Relaxed surfaces of Fe4Ta2AlSi (P4/mmm)

Miller indices refer to the conventional cell with roughly a = 4.1 Å, c = 5.8 Å. A slab's termination, or an adsorbate's site, needn't be the most stable one. Unless it was free, the lattice is the bulk crystal's, which may come from another functional.

A (100) slab (3 Al, 12 Fe, 3 Si and 6 Ta atoms), relaxed in r2SCAN with the first 8 atoms held:
24
Lattice="4.1723 0 0 0 5.7868 0 0 0 25.3307" pbc="T T F"
Ta 2.086 0 11.622
Fe 0 1.419 11.622
Al 2.086 2.893 11.622
Fe 0 4.368 11.622
Si 0 0 13.708
Fe 2.086 1.419 13.708
Ta 0 2.893 13.708
Fe 2.086 4.368 13.708
Fe 0 1.474 7.42
Al 2.086 2.893 7.388
Fe 0 4.313 7.42
Ta 2.086 0 7.477
Si 0 0 9.538
Fe 2.086 1.405 9.519
Ta 0 2.893 9.519
Fe 2.086 4.382 9.519
Ta 2.086 0 15.809
Fe 0 1.446 15.807
Al 2.086 2.893 15.833
Fe 0 4.341 15.807
Si 0 0 17.814
Ta 0 2.893 17.873
Fe 2.086 1.352 17.989
Fe 2.086 4.434 17.989

A (112) slab (6 Al, 24 Fe, 6 Si and 12 Ta atoms), relaxed in r2SCAN:
48
Lattice="5.9005 0 0 0 8.2645 0 0 0 25.2684" pbc="T T F"
Al 2.95 2.042 7.334
Fe 1.502 4.138 7.448
Fe 4.399 4.138 7.448
Ta 0 6.151 7.42
Fe 1.561 8.182 7.412
Fe 4.339 8.182 7.412
Ta 0 2.021 7.46
Si 2.95 6.131 7.509
Fe 1.453 2.025 9.496
Fe 4.448 2.025 9.496
Si 0 4.065 9.534
Ta 2.95 4.054 9.529
Fe 1.442 6.112 9.487
Fe 4.458 6.112 9.487
Al 0 8.188 9.507
Ta 2.95 8.206 9.539
Ta 0 1.946 11.589
Si 2.95 1.945 11.613
Fe 1.476 3.99 11.574
Fe 4.424 3.99 11.574
Ta 0 6.08 11.604
Al 2.95 6.081 11.603
Fe 1.475 8.166 11.62
Fe 4.426 8.166 11.62
Fe 1.475 1.883 13.649
Fe 4.425 1.883 13.649
Al 0 3.969 13.666
Ta 2.95 3.969 13.664
Fe 1.474 6.059 13.695
Fe 4.427 6.059 13.695
Si 0 8.105 13.656
Ta 2.95 8.103 13.68
Ta 0 1.844 15.73
Ta 0 5.996 15.739
Si 2.95 5.984 15.735
Al 2.95 1.861 15.762
Fe 1.508 3.938 15.782
Fe 4.393 3.938 15.782
Fe 1.498 8.024 15.772
Fe 4.403 8.024 15.772
Si 0 3.918 17.76
Ta 2.95 3.898 17.848
Fe 1.448 5.911 17.82
Fe 4.452 5.911 17.82
Ta 2.95 8.028 17.808
Fe 1.389 1.867 17.856
Fe 4.511 1.867 17.856
Al 0 8.008 17.934

A (113) slab (7 Al, 28 Fe, 7 Si and 14 Ta atoms, net moment 3.1 μB), relaxed in r2SCAN with the first 20 atoms held:
56
Lattice="5.9005 0 0 2.9502 10.5746 0 0 0 25.8209" pbc="T T F"
Fe 4.425 7.647 11.059
Fe 7.376 7.647 11.059
Al 2.95 9.689 11.486
Ta 5.9 9.689 11.486
Fe 1.475 1.156 11.913
Fe 4.425 1.156 11.913
Ta 2.95 3.167 12.293
Si 5.9 3.167 12.293
Fe 1.475 5.178 12.674
Fe 4.425 5.178 12.674
Ta 2.95 7.219 13.101
Al 5.9 7.219 13.101
Fe 4.425 9.261 13.528
Fe 7.376 9.261 13.528
Si 2.95 0.697 13.908
Ta 5.9 0.697 13.908
Fe 1.475 2.709 14.288
Fe 4.425 2.709 14.288
Al 2.95 4.75 14.715
Ta 5.9 4.75 14.715
Ta 5.9 10.325 7.514
Si 2.95 10.528 7.564
Fe 1.54 1.868 7.742
Fe 4.361 1.868 7.742
Al 5.9 3.999 8.141
Ta 2.95 4.019 8.262
Fe 4.462 6.105 8.622
Fe 7.339 6.105 8.622
Ta 2.95 8.119 8.989
Si 5.9 8.054 9.15
Fe 4.47 10.117 9.441
Fe 7.331 10.117 9.441
Al 2.95 1.574 9.883
Ta 5.9 1.602 9.872
Fe 1.503 3.634 10.245
Fe 4.398 3.634 10.245
Ta 5.9 5.621 10.666
Si 2.95 5.656 10.665
Fe 4.388 6.784 15.184
Fe 7.413 6.784 15.184
Si 2.95 8.801 15.526
Ta 5.9 8.81 15.538
Fe 1.456 0.23 15.938
Fe 4.444 0.23 15.938
Ta 2.95 2.27 16.344
Al 5.9 2.294 16.25
Fe 1.412 4.3 16.896
Fe 4.488 4.3 16.896
Si 5.9 6.386 17.116
Ta 2.95 6.381 17.191
Fe 4.455 8.381 17.588
Fe 7.346 8.381 17.588
Ta 2.95 10.495 17.905
Al 5.9 10.501 18.059
Fe 1.31 2.179 18.412
Fe 4.59 2.179 18.412

A (101) slab (4 Al, 16 Fe, 4 Si and 8 Ta atoms, net moment 0.1 μB), relaxed in r2SCAN with the first 12 atoms held:
32
Lattice="4.1723 0 0 0 7.1341 0 0 0 27.6075" pbc="T T F"
Fe 2.086 1.103 11.697
Fe 0 4.625 11.664
Si 0 2.254 12.527
Al 2.086 5.821 12.527
Fe 2.086 3.405 13.356
Fe 0 7.017 13.389
Ta 2.086 1.034 14.219
Ta 0 4.601 14.219
Fe 0 2.185 15.049
Fe 2.086 5.797 15.081
Al 2.086 3.381 15.911
Si 0 6.948 15.911
Ta 0 2.366 7.566
Ta 2.086 5.86 7.55
Fe 0 7.048 8.336
Fe 2.086 3.558 8.364
Al 2.086 1.124 9.05
Si 0 4.705 9.091
Fe 0 2.328 9.931
Fe 2.086 5.855 9.928
Ta 2.086 3.468 10.85
Ta 0 7.047 10.842
Fe 2.086 0.954 16.762
Fe 0 4.575 16.754
Ta 0 2.141 17.617
Ta 2.086 5.733 17.612
Fe 0 6.847 18.594
Fe 2.086 3.317 18.675
Si 0 4.544 19.156
Al 2.086 0.912 19.354
Fe 0 2.239 20.079
Fe 2.086 5.555 20.071
